Relaxed structures from a DFT study of Al(CH3CH(CH2)CH3)(CH2CHCH2) adsorbed on Al/Ni-terminated NiAl(110)

They can include metastable forms and reference structures, such as a clean host or a free molecule. Learned potentials proposed many of the starting structures, and made any amorphous part.

A slab (Al33C7H14Ni32), relaxed in rev-vdW-DF2 with the first 32 atoms held:
86
Lattice="9.9787 0 0 -3.3262 9.408 0 0 0 25" pbc="T T F"
Ni 0 0 6
Al 2.495 0 6
Ni 4.989 0 6
Al 7.484 0 6
Al -0.832 2.352 6
Ni 1.663 2.352 6
Al 4.158 2.352 6
Ni 6.652 2.352 6
Ni -1.663 4.704 6
Al 0.832 4.704 6
Ni 3.326 4.704 6
Al 5.821 4.704 6
Al -2.495 7.056 6
Ni 0 7.056 6
Al 2.495 7.056 6
Ni 4.989 7.056 6
Al 0.832 1.176 8.037
Ni 3.326 1.176 8.037
Al 5.821 1.176 8.037
Ni 8.316 1.176 8.037
Ni 0 3.528 8.037
Al 2.495 3.528 8.037
Ni 4.989 3.528 8.037
Al 7.484 3.528 8.037
Al -0.832 5.88 8.037
Ni 1.663 5.88 8.037
Al 4.158 5.88 8.037
Ni 6.653 5.88 8.037
Ni -1.663 8.232 8.037
Al 0.832 8.232 8.037
Ni 3.326 8.232 8.037
Al 5.821 8.232 8.037
Ni 4.976 0.006 10.042
Al 7.471 0.001 10.047
Ni 6.65 2.348 10.03
Ni 3.327 4.718 10.03
Ni 5.003 7.047 10.034
Al -2.491 7.057 10.033
Ni 0.009 7.066 10.019
Al 2.503 7.069 10.041
Ni 6.653 9.401 10.029
Al -0.82 2.374 10.108
Ni 1.65 2.35 10.062
Al 4.152 2.354 10.063
Al 0.825 4.676 10.101
Al 5.816 4.701 10.058
Ni 8.313 4.699 10.065
Al -0.836 9.405 10.07
Ni 3.304 1.185 11.996
Ni 8.272 1.157 11.973
Ni 4.982 3.536 11.994
Al -0.777 5.89 12.049
Ni 1.717 5.932 11.958
Ni 6.684 5.911 12.013
Ni -1.701 8.172 12.038
Ni 3.304 8.239 11.986
Al 0.818 1.132 12.118
Al 2.521 3.544 12.11
Al 7.432 3.529 12.125
Al 5.771 8.252 12.113
Al 5.794 1.18 12.177
Ni -0.053 3.533 12.231
Al 4.183 5.89 12.178
Al 0.808 8.245 12.178
Al -2.425 6.91 14.079
C -0.136 3.415 14.423
H 0.801 2.856 14.508
H 0.898 5.268 14.57
H 8.954 2.859 14.733
C -0.083 4.787 14.674
H 0.041 0.466 14.793
C -1.159 5.624 15.152
H 5.425 7.759 15.241
H -0.987 9.152 15.38
C 6.498 7.849 15.495
H 8.019 5.046 15.645
C -3.139 9.326 15.749
H -0.775 6.408 15.827
C 1.648 0.095 16.167
H 8.173 0.474 16.444
H 1.889 1.152 16.364
H 6.635 7.28 16.437
C 9.22 0.545 16.778
H -0.523 1.608 16.948
H -1.467 8.935 17.089
H 9.3 0.022 17.745

A slab (Al33C7H14Ni32), relaxed in rev-vdW-DF2 with the first 32 atoms held:
86
Lattice="9.9787 0 0 -3.3262 9.408 0 0 0 25" pbc="T T F"
Ni 0 0 6
Al 2.495 0 6
Ni 4.989 0 6
Al 7.484 0 6
Al -0.832 2.352 6
Ni 1.663 2.352 6
Al 4.158 2.352 6
Ni 6.652 2.352 6
Ni -1.663 4.704 6
Al 0.832 4.704 6
Ni 3.326 4.704 6
Al 5.821 4.704 6
Al -2.495 7.056 6
Ni 0 7.056 6
Al 2.495 7.056 6
Ni 4.989 7.056 6
Al 0.832 1.176 8.037
Ni 3.326 1.176 8.037
Al 5.821 1.176 8.037
Ni 8.316 1.176 8.037
Ni 0 3.528 8.037
Al 2.495 3.528 8.037
Ni 4.989 3.528 8.037
Al 7.484 3.528 8.037
Al -0.832 5.88 8.037
Ni 1.663 5.88 8.037
Al 4.158 5.88 8.037
Ni 6.653 5.88 8.037
Ni -1.663 8.232 8.037
Al 0.832 8.232 8.037
Ni 3.326 8.232 8.037
Al 5.821 8.232 8.037
Al 2.49 0.009 10.044
Ni 9.973 0.005 10.024
Ni 6.65 2.339 10.028
Ni 1.665 2.359 10.039
Ni 3.321 4.708 10.029
Al 5.831 4.692 10.041
Al 2.491 7.059 10.036
Ni 4.971 7.064 10.026
Ni 1.665 9.405 10.02
Al -0.832 2.354 10.062
Al 4.157 2.352 10.051
Ni -1.643 4.725 10.072
Al 0.837 4.703 10.08
Ni 0.001 7.032 10.083
Al -2.494 7.06 10.053
Al 4.155 9.404 10.073
Ni 6.673 5.868 11.947
Ni 3.319 1.201 11.976
Ni 8.32 1.167 11.988
Ni 0.005 3.52 11.989
Ni 5.004 3.499 11.972
Ni 1.738 5.909 12.021
Ni -1.662 8.241 11.956
Ni 3.282 8.182 12.028
Al 7.485 3.501 12.133
Al 4.222 5.834 12.097
Al 5.821 8.222 12.141
Al 0.807 8.28 12.099
Al 0.829 1.175 12.163
Al 5.824 1.153 12.166
Al 2.5 3.547 12.184
Al -0.792 5.877 12.369
Al 2.475 6.98 14.111
H 7.771 5.773 14.553
C -1.121 5.76 14.674
H 5.325 8.411 14.672
H -1.015 7.87 14.835
H -0.676 4.795 14.935
H 4.711 6.031 15.048
C -0.471 6.933 15.014
H 6.549 0.132 15.297
C 4.033 6.839 15.384
C 0.879 7.036 15.473
C 4.85 8.115 15.634
H 1.215 6.159 16.05
H 1.106 7.971 16.006
C 3.97 9.287 16.07
H 7.893 0.785 16.254
H 3.607 6.492 16.348
H 6.627 7.047 16.328
C 5.981 7.88 16.641
H 6.61 8.779 16.754
H 3.429 9.043 17.001
H 5.569 7.629 17.633

A slab (Al33C7H14Ni32), relaxed in rev-vdW-DF2 with the first 32 atoms held:
86
Lattice="9.9787 0 0 -3.3262 9.408 0 0 0 25" pbc="T T F"
Ni 0 0 6
Al 2.495 0 6
Ni 4.989 0 6
Al 7.484 0 6
Al -0.832 2.352 6
Ni 1.663 2.352 6
Al 4.158 2.352 6
Ni 6.652 2.352 6
Ni -1.663 4.704 6
Al 0.832 4.704 6
Ni 3.326 4.704 6
Al 5.821 4.704 6
Al -2.495 7.056 6
Ni 0 7.056 6
Al 2.495 7.056 6
Ni 4.989 7.056 6
Al 0.832 1.176 8.037
Ni 3.326 1.176 8.037
Al 5.821 1.176 8.037
Ni 8.316 1.176 8.037
Ni 0 3.528 8.037
Al 2.495 3.528 8.037
Ni 4.989 3.528 8.037
Al 7.484 3.528 8.037
Al -0.832 5.88 8.037
Ni 1.663 5.88 8.037
Al 4.158 5.88 8.037
Ni 6.653 5.88 8.037
Ni -1.663 8.232 8.037
Al 0.832 8.232 8.037
Ni 3.326 8.232 8.037
Al 5.821 8.232 8.037
Al 4.161 2.35 10.03
Ni 1.672 2.366 10.023
Ni -1.656 4.71 10.03
Al 0.83 4.721 10.041
Ni 3.34 4.697 10.034
Al 5.829 4.706 10.049
Al 2.478 7.04 10.028
Ni 4.973 7.046 10.031
Ni -0.011 7.065 10.037
Ni 1.66 9.404 10.031
Al 2.492 0.006 10.06
Al 7.504 0.007 10.101
Ni 9.963 0.019 10.079
Ni 6.659 2.33 10.099
Al 9.132 2.337 10.111
Al 7.477 7.061 10.06
Ni 3.275 8.142 11.936
Ni 3.363 1.235 12.016
Ni 4.953 3.517 11.983
Ni 0.021 3.595 11.963
Ni 1.65 5.903 11.985
Ni 6.642 5.884 11.994
Ni -1.674 8.243 11.98
Al 5.842 1.11 12.117
Al 0.879 1.208 12.102
Al 2.464 3.568 12.13
Al 7.468 3.566 12.108
Al 5.814 8.204 12.118
Al -0.846 5.902 12.181
Al 4.153 5.858 12.187
Al 0.804 8.246 12.167
Ni 8.307 1.161 12.257
Al 4.436 2.296 14.023
C 8.669 0.671 14.259
C 7.607 1.603 14.282
H 7.893 2.644 14.487
H -0.314 1.01 14.553
C 6.198 1.263 14.647
H 5.117 9.048 14.554
H 6.053 0.172 14.714
H 1.485 2.117 14.885
H 2.88 0.101 15.286
H 3.143 3.916 15.498
C 3.372 2.84 15.615
H 6.019 1.669 15.665
C 2.065 2.058 15.831
C 2.342 0.582 16.121
H 1.411 0.015 16.28
H 3.999 2.758 16.525
H 0.964 3.733 16.695
C 1.199 2.684 16.929
H 2.958 0.478 17.03
H 0.248 2.138 17.051
H 1.725 2.663 17.897

A slab (Al33C7H14Ni32), relaxed in rev-vdW-DF2 with the first 32 atoms held:
86
Lattice="9.9787 0 0 -3.3262 9.408 0 0 0 25" pbc="T T F"
Ni 0 0 6
Al 2.495 0 6
Ni 4.989 0 6
Al 7.484 0 6
Al -0.832 2.352 6
Ni 1.663 2.352 6
Al 4.158 2.352 6
Ni 6.652 2.352 6
Ni -1.663 4.704 6
Al 0.832 4.704 6
Ni 3.326 4.704 6
Al 5.821 4.704 6
Al -2.495 7.056 6
Ni 0 7.056 6
Al 2.495 7.056 6
Ni 4.989 7.056 6
Al 0.832 1.176 8.037
Ni 3.326 1.176 8.037
Al 5.821 1.176 8.037
Ni 8.316 1.176 8.037
Ni 0 3.528 8.037
Al 2.495 3.528 8.037
Ni 4.989 3.528 8.037
Al 7.484 3.528 8.037
Al -0.832 5.88 8.037
Ni 1.663 5.88 8.037
Al 4.158 5.88 8.037
Ni 6.653 5.88 8.037
Ni -1.663 8.232 8.037
Al 0.832 8.232 8.037
Ni 3.326 8.232 8.037
Al 5.821 8.232 8.037
Ni 4.983 0.006 10.027
Ni 6.651 2.352 10.035
Al 9.139 2.353 10.043
Ni 8.309 4.71 10.027
Al 2.511 7.05 10.041
Ni -0.015 7.063 10.023
Ni 5.004 7.062 10.033
Ni -3.324 9.404 10.023
Al -0.839 9.405 10.038
Al 7.484 0 10.052
Ni 1.687 2.359 10.08
Al 4.163 2.354 10.068
Al 0.827 4.7 10.053
Ni 3.313 4.681 10.069
Al 5.819 4.707 10.066
Al -2.49 7.062 10.082
Ni 1.68 5.86 11.947
Ni 3.333 1.117 12.001
Ni 8.296 1.174 11.976
Ni -0.01 3.52 11.955
Ni 4.99 3.522 11.99
Ni 6.662 5.88 11.997
Ni 3.355 8.231 11.975
Al 0.787 1.179 12.099
Al 4.179 5.884 12.139
Al 0.889 8.184 12.073
Ni -1.619 8.293 12.055
Al 5.811 1.172 12.164
Al 7.482 3.53 12.162
Al -0.824 5.882 12.152
Al 5.845 8.237 12.177
Al 2.507 3.49 12.382
Al 2.679 0.116 14.112
H 2.031 4.833 14.565
H 2.35 8.393 14.578
C 2.41 3.816 14.704
H 0.458 2.999 14.755
C 1.513 2.804 14.991
H 3.457 3.728 15.01
H 0.188 7.232 15.046
H 5.104 1.308 15.269
C 0.339 8.28 15.361
C 1.853 1.493 15.46
C 1.845 8.541 15.557
H 1.011 0.937 15.896
C 5.464 0.567 16.004
H 6.546 0.732 16.126
H 2.724 1.485 16.134
H 2.286 6.501 16.208
H -0.175 8.38 16.34
C 2.467 7.537 16.533
H 3.556 7.683 16.615
H 4.979 0.785 16.971
H 2.031 7.652 17.539

A slab (Al33C7H14Ni32), relaxed in rev-vdW-DF2 with the first 32 atoms held:
86
Lattice="9.9787 0 0 -3.3262 9.408 0 0 0 25" pbc="T T F"
Ni 0 0 6
Al 2.495 0 6
Ni 4.989 0 6
Al 7.484 0 6
Al -0.832 2.352 6
Ni 1.663 2.352 6
Al 4.158 2.352 6
Ni 6.652 2.352 6
Ni -1.663 4.704 6
Al 0.832 4.704 6
Ni 3.326 4.704 6
Al 5.821 4.704 6
Al -2.495 7.056 6
Ni 0 7.056 6
Al 2.495 7.056 6
Ni 4.989 7.056 6
Al 0.832 1.176 8.037
Ni 3.326 1.176 8.037
Al 5.821 1.176 8.037
Ni 8.316 1.176 8.037
Ni 0 3.528 8.037
Al 2.495 3.528 8.037
Ni 4.989 3.528 8.037
Al 7.484 3.528 8.037
Al -0.832 5.88 8.037
Ni 1.663 5.88 8.037
Al 4.158 5.88 8.037
Ni 6.653 5.88 8.037
Ni -1.663 8.232 8.037
Al 0.832 8.232 8.037
Ni 3.326 8.232 8.037
Al 5.821 8.232 8.037
Al 2.491 0.007 10.046
Ni 9.973 0.003 10.03
Ni 6.655 2.342 10.036
Ni 1.666 2.355 10.037
Ni 3.32 4.707 10.028
Al 5.833 4.691 10.041
Al 2.494 7.061 10.033
Ni 4.979 7.063 10.024
Ni 1.67 9.403 10.03
Al -0.831 2.353 10.067
Al 4.16 2.352 10.051
Ni -1.643 4.722 10.069
Al 0.832 4.697 10.067
Ni -0.003 7.031 10.071
Al -2.493 7.058 10.054
Al 4.157 9.405 10.074
Ni 3.323 1.2 11.974
Ni 8.32 1.169 11.995
Ni 0.01 3.533 11.992
Ni 5.006 3.503 11.972
Ni 1.707 5.905 11.99
Ni 6.675 5.864 11.95
Ni -1.665 8.239 11.958
Ni 3.289 8.176 12.039
Al 4.218 5.837 12.087
Al 5.81 8.222 12.143
Al 0.803 8.274 12.098
Al 0.831 1.178 12.163
Al 5.826 1.154 12.172
Al 2.499 3.545 12.175
Al 7.495 3.512 12.152
Al -0.791 5.884 12.411
Al 2.471 6.98 14.069
H -1.805 7.158 14.573
C -1.212 6.25 14.711
H -1.784 5.331 14.857
H 5.605 7.263 14.869
H 4.202 5.24 14.968
H 0.343 8.47 15.086
C 0.044 6.355 15.285
C 0.856 7.532 15.331
C 3.803 6.196 15.355
H 3.946 9.013 15.458
H 0.502 5.423 15.649
C 4.973 7.102 15.77
H 1.487 7.618 16.227
C 4.499 8.476 16.249
H 3.218 5.926 16.26
H 6.203 5.446 16.488
H 5.347 9.114 16.543
C 5.849 6.43 16.832
H 6.731 7.044 17.079
H 3.835 8.377 17.125
H 5.273 6.273 17.759
